Relaxed surfaces of CoMn5N2 (Cmmm)

Miller indices refer to the conventional cell with roughly a = 4.0 Å, b = 11.8 Å, c = 3.9 Å. A slab's termination, or an adsorbate's site, needn't be the most stable one. Unless it was free, the lattice is the bulk crystal's, which may come from another functional.

A (010) slab (2 Co, 10 Mn and 4 N atoms), relaxed in r2SCAN:
16
Lattice="3.9671 0 0 0 4.0357 0 0 0 23.8893" pbc="T T F"
N 1.984 2.018 7.134
Mn 1.984 0 7.404
Mn 0 2.018 7.404
Co 0 0 9.095
Mn 1.984 2.018 9.058
Mn 1.984 0 10.796
Mn 0 2.018 10.807
N 1.984 2.018 10.978
N 1.984 0 12.911
Mn 0 0 13.082
Mn 1.984 2.018 13.093
Mn 1.984 0 14.831
Co 0 2.018 14.794
Mn 0 0 16.485
Mn 1.984 2.018 16.486
N 1.984 0 16.755
